Relaxed structures from a DFT study of CH3N(C)CCHN(CH2)CH2 adsorbed on Ni-terminated δ-Ni2Si(100) (axes b < a < c)

They can include metastable forms and reference structures, such as a clean host or a free molecule. Learned potentials proposed many of the starting structures, and made any amorphous part.

A slab (C6H8N2Ni48Si24), relaxed in rev-vdW-DF2 with the first 32 atoms held:
88
Lattice="10.2355 0 0 -0.551 10.2207 0 0 0 22.5" pbc="T T F"
Ni 0.311 1.679 6
Ni 7.85 4.234 6
Ni 5.154 6.789 6
Ni 2.457 9.344 6
Ni 4.737 0.949 6.646
Ni 2.041 3.504 6.646
Ni 9.58 6.059 6.646
Ni 6.883 8.614 6.646
Si 9.008 0.055 6.872
Si 6.311 2.61 6.872
Si 3.615 5.165 6.872
Si 0.918 7.72 6.872
Si 2.542 1.332 7.232
Si -0.155 3.887 7.232
Si 7.384 6.443 7.232
Si 4.687 8.998 7.232
Ni 8.507 2.226 7.459
Ni 5.81 4.782 7.459
Ni 3.114 7.337 7.459
Ni 0.417 9.892 7.459
Ni 6.777 0.401 8.104
Ni 4.081 2.956 8.104
Ni 1.384 5.511 8.104
Ni 8.923 8.067 8.104
Ni 0.762 2.154 8.508
Ni 8.3 4.709 8.508
Ni 5.604 7.264 8.508
Ni 2.907 9.819 8.508
Ni 9.268 0.329 9.154
Ni 6.571 2.884 9.154
Ni 3.874 5.439 9.154
Ni 1.178 7.994 9.154
Si 2.294 3.757 9.334
Si 9.819 6.319 9.282
Si 7.134 8.892 9.341
Si 4.999 1.215 9.356
Si 6.068 5.043 9.74
Si 0.673 10.164 9.733
Si 8.752 2.468 9.808
Si 3.371 7.603 9.755
Ni 0.077 4.122 9.936
Ni 7.622 6.715 9.941
Ni 2.795 1.595 9.955
Ni 4.93 9.252 9.95
Ni 7.212 0.844 10.53
Ni 1.815 5.959 10.5
Ni 4.576 3.417 10.567
Ni 9.317 8.645 10.596
Ni 2.494 9.373 11.005
Ni 0.391 1.605 11.111
Ni 7.784 4.258 11.097
Ni 5.166 6.775 11.051
Ni 9.51 6.024 11.494
Ni 4.722 0.929 11.598
Ni 2.025 3.5 11.593
Ni 6.861 8.582 11.577
Si 3.586 5.179 11.825
Si 0.853 7.701 11.76
Ni 8.521 2.192 12.225
Si 6.285 2.537 12.21
Si 8.44 10.192 12.239
Si 2.558 1.339 12.296
Si -0.17 3.894 12.277
Si 7.329 6.409 12.287
Si 4.675 8.97 12.297
Ni 3.035 7.364 12.413
Ni 5.79 4.759 12.562
Ni 0.506 9.789 12.554
Ni 6.778 0.359 12.876
Ni 1.269 5.642 12.87
Ni 8.886 7.936 12.94
Ni 4.111 2.94 13.006
C 4.181 4.726 13.625
C 2.64 6.487 14.111
C 1.079 9.078 14.385
H 2.164 9.151 14.507
N 3.535 5.491 14.563
C 1.402 6.646 14.794
C 9.426 7.628 14.835
N 0.604 7.796 14.781
H 0.523 9.853 14.938
H 9.151 6.64 15.218
H 8.938 8.454 15.374
H 1.061 5.917 15.538
C 3.577 5.09 15.971
H 2.767 4.378 16.202
H 4.539 4.598 16.157
H 3.477 5.979 16.608

A slab (C6H8N2Ni48Si24), relaxed in rev-vdW-DF2 with the first 32 atoms held:
88
Lattice="10.2355 0 0 -0.551 10.2207 0 0 0 22.5" pbc="T T F"
Ni 0.311 1.679 6
Ni 7.85 4.234 6
Ni 5.154 6.789 6
Ni 2.457 9.344 6
Ni 4.737 0.949 6.646
Ni 2.041 3.504 6.646
Ni 9.58 6.059 6.646
Ni 6.883 8.614 6.646
Si 9.008 0.055 6.872
Si 6.311 2.61 6.872
Si 3.615 5.165 6.872
Si 0.918 7.72 6.872
Si 2.542 1.332 7.232
Si -0.155 3.887 7.232
Si 7.384 6.443 7.232
Si 4.687 8.998 7.232
Ni 8.507 2.226 7.459
Ni 5.81 4.782 7.459
Ni 3.114 7.337 7.459
Ni 0.417 9.892 7.459
Ni 6.777 0.401 8.104
Ni 4.081 2.956 8.104
Ni 1.384 5.511 8.104
Ni 8.923 8.067 8.104
Ni 0.762 2.154 8.508
Ni 8.3 4.709 8.508
Ni 5.604 7.264 8.508
Ni 2.907 9.819 8.508
Ni 9.268 0.329 9.154
Ni 6.571 2.884 9.154
Ni 3.874 5.439 9.154
Ni 1.178 7.994 9.154
Si 9.834 6.326 9.245
Si 4.994 1.219 9.327
Si 2.309 3.77 9.321
Si 7.142 8.901 9.398
Si 8.745 2.441 9.774
Si 6.054 5.023 9.792
Si 3.344 7.581 9.788
Si 0.609 10.153 9.795
Ni 2.777 1.575 9.916
Ni 0.093 4.128 9.89
Ni 7.629 6.698 9.909
Ni 4.912 9.234 9.93
Ni 7.128 0.826 10.494
Ni 4.513 3.404 10.526
Ni 1.829 5.942 10.561
Ni 9.311 8.523 10.614
Ni 5.218 6.844 11.038
Ni 0.404 1.797 11.108
Ni 7.91 4.19 11.095
Ni 2.423 9.414 11.06
Ni 9.609 6.019 11.447
Ni 4.729 0.935 11.552
Ni 2.074 3.568 11.559
Ni 6.904 8.561 11.647
Si 0.899 7.771 11.954
Ni 8.479 2.009 12.134
Si 2.586 1.362 12.249
Si 6.268 2.558 12.212
Si -0.135 3.914 12.21
Ni 5.784 4.767 12.236
Si 7.419 6.352 12.194
Ni 3.123 7.336 12.214
Si 4.658 8.996 12.245
Si 3.558 5.123 12.282
Ni 0.322 9.97 12.335
Ni 6.694 0.366 12.906
Ni 4.086 2.939 12.896
Si 8.277 9.895 12.861
C 10.02 1.241 12.993
Ni 1.342 5.737 12.979
Ni 9.046 7.748 13.079
C -0.057 3.378 14.047
N 0.023 2.002 14.161
N 0.243 5.684 14.702
C 9.372 6.679 14.755
C 1.562 6.133 14.861
C -0.028 4.294 15.047
H 8.464 6.132 15.034
H 1.675 7.189 15.122
H 0.771 0.363 15.209
H 2.243 5.427 15.341
C 0.399 1.374 15.419
H 9.614 7.429 15.527
H 1.192 1.969 15.899
H 9.768 1.309 16.101
H -0.153 4.098 16.116

A slab (C6H8N2Ni48Si24), relaxed in rev-vdW-DF2 with the first 32 atoms held:
88
Lattice="10.2355 0 0 -0.551 10.2207 0 0 0 22.5" pbc="T T F"
Ni 0.311 1.679 6
Ni 7.85 4.234 6
Ni 5.154 6.789 6
Ni 2.457 9.344 6
Ni 4.737 0.949 6.646
Ni 2.041 3.504 6.646
Ni 9.58 6.059 6.646
Ni 6.883 8.614 6.646
Si 9.008 0.055 6.872
Si 6.311 2.61 6.872
Si 3.615 5.165 6.872
Si 0.918 7.72 6.872
Si 2.542 1.332 7.232
Si -0.155 3.887 7.232
Si 7.384 6.443 7.232
Si 4.687 8.998 7.232
Ni 8.507 2.226 7.459
Ni 5.81 4.782 7.459
Ni 3.114 7.337 7.459
Ni 0.417 9.892 7.459
Ni 6.777 0.401 8.104
Ni 4.081 2.956 8.104
Ni 1.384 5.511 8.104
Ni 8.923 8.067 8.104
Ni 0.762 2.154 8.508
Ni 8.3 4.709 8.508
Ni 5.604 7.264 8.508
Ni 2.907 9.819 8.508
Ni 9.268 0.329 9.154
Ni 6.571 2.884 9.154
Ni 3.874 5.439 9.154
Ni 1.178 7.994 9.154
Si 4.988 1.227 9.341
Si 9.833 6.312 9.334
Si 7.123 8.875 9.282
Si 2.303 3.77 9.356
Si 8.763 2.498 9.733
Si 3.372 7.598 9.741
Si 6.055 5.023 9.808
Si 0.674 10.158 9.754
Ni 7.616 6.677 9.936
Ni 4.925 9.271 9.941
Ni 2.784 1.587 9.95
Ni 0.098 4.149 9.955
Ni 4.515 3.398 10.53
Ni 9.354 8.513 10.5
Ni 7.171 0.979 10.596
Ni 1.879 5.972 10.567
Ni 0.348 1.707 11.006
Ni 7.93 4.16 11.111
Ni 5.088 6.812 11.097
Ni 2.468 9.33 11.051
Ni 6.813 8.58 11.493
Ni 4.715 0.916 11.576
Ni 2.025 3.484 11.598
Ni 9.565 6.055 11.593
Si 8.942 0.036 11.759
Si 0.89 7.735 11.826
Si 6.294 2.526 12.238
Ni 5.825 4.746 12.225
Si 3.588 5.092 12.21
Si 2.529 1.304 12.297
Si -0.139 3.894 12.296
Si 7.369 6.449 12.277
Si 4.631 8.963 12.287
Ni 0.337 9.919 12.416
Ni 8.595 2.123 12.553
Ni 3.092 7.313 12.562
Ni 6.74 0.269 12.94
Ni 4.081 2.914 12.876
Ni 8.806 8.198 12.869
Ni 1.416 5.493 13.006
C 1.482 7.279 13.624
C -0.059 9.039 14.113
C 9.167 1.411 14.384
H 0.017 1.485 14.505
N 0.835 8.042 14.564
N 8.692 0.13 14.781
C 8.939 9.199 14.794
C 6.728 10.183 14.835
H 8.612 2.187 14.937
H 6.452 9.195 15.217
H 6.79 0.789 15.373
H 8.596 8.472 15.538
C 0.872 7.636 15.97
H 0.062 6.921 16.195
H 1.834 7.145 16.158
H 0.768 8.522 16.611

A slab (C6H8N2Ni48Si24), relaxed in rev-vdW-DF2 with the first 32 atoms held:
88
Lattice="10.2355 0 0 -0.551 10.2207 0 0 0 22.5" pbc="T T F"
Ni 0.311 1.679 6
Ni 7.85 4.234 6
Ni 5.154 6.789 6
Ni 2.457 9.344 6
Ni 4.737 0.949 6.646
Ni 2.041 3.504 6.646
Ni 9.58 6.059 6.646
Ni 6.883 8.614 6.646
Si 9.008 0.055 6.872
Si 6.311 2.61 6.872
Si 3.615 5.165 6.872
Si 0.918 7.72 6.872
Si 2.542 1.332 7.232
Si -0.155 3.887 7.232
Si 7.384 6.443 7.232
Si 4.687 8.998 7.232
Ni 8.507 2.226 7.459
Ni 5.81 4.782 7.459
Ni 3.114 7.337 7.459
Ni 0.417 9.892 7.459
Ni 6.777 0.401 8.104
Ni 4.081 2.956 8.104
Ni 1.384 5.511 8.104
Ni 8.923 8.067 8.104
Ni 0.762 2.154 8.508
Ni 8.3 4.709 8.508
Ni 5.604 7.264 8.508
Ni 2.907 9.819 8.508
Ni 9.268 0.329 9.154
Ni 6.571 2.884 9.154
Ni 3.874 5.439 9.154
Ni 1.178 7.994 9.154
Si 4.983 1.214 9.294
Si 2.304 3.764 9.41
Si 9.84 6.333 9.359
Si 7.139 8.893 9.351
Si 8.756 2.461 9.789
Si 6.035 5.034 9.788
Si 3.33 7.576 9.777
Si 0.641 10.126 9.786
Ni 0.082 4.133 9.938
Ni 7.611 6.69 9.915
Ni 4.921 9.247 9.948
Ni 2.778 1.565 9.977
Ni 7.218 0.841 10.517
Ni 4.496 3.417 10.532
Ni 1.797 5.915 10.53
Ni 9.295 8.499 10.533
Ni 7.893 4.262 11.024
Ni 2.527 9.418 11.031
Ni 0.374 1.72 11.054
Ni 5.16 6.853 11.052
Ni 4.78 0.989 11.516
Ni 9.563 6.043 11.595
Ni 6.801 8.57 11.592
Ni 2.062 3.364 11.672
Ni 0.381 9.82 12.146
Ni 8.502 2.214 12.237
Si 6.285 2.602 12.197
Ni 5.794 4.807 12.213
Si 3.535 5.105 12.209
Si 7.395 6.382 12.215
Ni 3.03 7.298 12.184
Si 8.984 0.028 12.299
Si -0.136 3.852 12.261
Si 0.815 7.622 12.311
Si 4.534 9.013 12.342
Si 2.669 1.177 12.464
Ni 6.78 0.4 12.868
Ni 1.359 5.444 12.901
Ni 4.167 3.031 12.95
Ni 8.794 8.041 12.96
C 7.286 9.038 13.582
C 5.118 9.483 14.152
C 2.937 0.561 14.358
H 2.389 9.686 14.42
N 6.341 8.8 14.527
C 5.341 0.403 14.908
N 4.172 1.102 14.886
C 4.232 2.533 14.884
H 2.103 0.967 14.953
H 5.869 6.795 14.991
H 3.335 2.969 15.348
H 5.157 2.892 15.353
C 6.352 7.676 15.454
H 6.102 0.822 15.576
H 7.394 7.431 15.695
H 5.805 7.952 16.367

A slab (C6H8N2Ni48Si24), relaxed in rev-vdW-DF2 with the first 32 atoms held:
88
Lattice="10.2355 0 0 -0.551 10.2207 0 0 0 22.5" pbc="T T F"
Ni 0.311 1.679 6
Ni 7.85 4.234 6
Ni 5.154 6.789 6
Ni 2.457 9.344 6
Ni 4.737 0.949 6.646
Ni 2.041 3.504 6.646
Ni 9.58 6.059 6.646
Ni 6.883 8.614 6.646
Si 9.008 0.055 6.872
Si 6.311 2.61 6.872
Si 3.615 5.165 6.872
Si 0.918 7.72 6.872
Si 2.542 1.332 7.232
Si -0.155 3.887 7.232
Si 7.384 6.443 7.232
Si 4.687 8.998 7.232
Ni 8.507 2.226 7.459
Ni 5.81 4.782 7.459
Ni 3.114 7.337 7.459
Ni 0.417 9.892 7.459
Ni 6.777 0.401 8.104
Ni 4.081 2.956 8.104
Ni 1.384 5.511 8.104
Ni 8.923 8.067 8.104
Ni 0.762 2.154 8.508
Ni 8.3 4.709 8.508
Ni 5.604 7.264 8.508
Ni 2.907 9.819 8.508
Ni 9.268 0.329 9.154
Ni 6.571 2.884 9.154
Ni 3.874 5.439 9.154
Ni 1.178 7.994 9.154
Si 4.979 1.199 9.212
Si 9.827 6.337 9.345
Si 7.149 8.881 9.35
Si 2.284 3.772 9.371
Si 8.772 2.493 9.735
Si 6.063 5.043 9.765
Si 3.354 7.599 9.759
Si 0.64 10.155 9.8
Ni 2.767 1.584 9.921
Ni 0.098 4.157 9.946
Ni 7.618 6.707 9.949
Ni 4.942 9.236 9.907
Ni 9.334 8.538 10.537
Ni 7.349 0.809 10.583
Ni 4.494 3.399 10.565
Ni 1.811 6.013 10.556
Ni 7.911 4.267 11.017
Ni 0.289 1.779 11.073
Ni 5.162 6.803 11.064
Ni 2.456 9.3 11.076
Ni 4.709 0.873 11.393
Ni 9.55 6.06 11.582
Ni 6.823 8.633 11.61
Si 6.386 2.562 11.707
Ni 2.1 3.468 11.658
Si 3.653 5.173 11.788
Si 0.828 7.718 12.191
Si 4.632 8.98 12.247
Ni 0.361 9.933 12.229
Si 8.89 0.034 12.285
Si 2.608 1.292 12.262
Si -0.11 3.917 12.279
Si 7.349 6.447 12.274
Ni 5.861 4.686 12.4
Ni 3.062 7.347 12.521
Ni 8.509 2.296 12.568
Ni 6.584 0.516 12.91
Ni 8.87 8.065 12.888
Ni 1.331 5.579 12.986
Ni 4.502 2.594 13.071
C 3.119 5.681 13.543
C 4.896 4.219 14.119
C 5.846 1.782 14.467
C 8.134 2.718 14.539
N 3.923 5.158 14.517
H 6.417 0.797 14.637
N 6.737 2.873 14.779
H 8.657 3.642 14.814
C 6.145 4.107 14.769
H 8.541 1.843 15.063
H 5.019 1.723 15.193
H 6.666 4.919 15.287
C 3.547 5.261 15.929
H 2.908 6.143 16.05
H 2.99 4.362 16.243
H 4.444 5.365 16.553
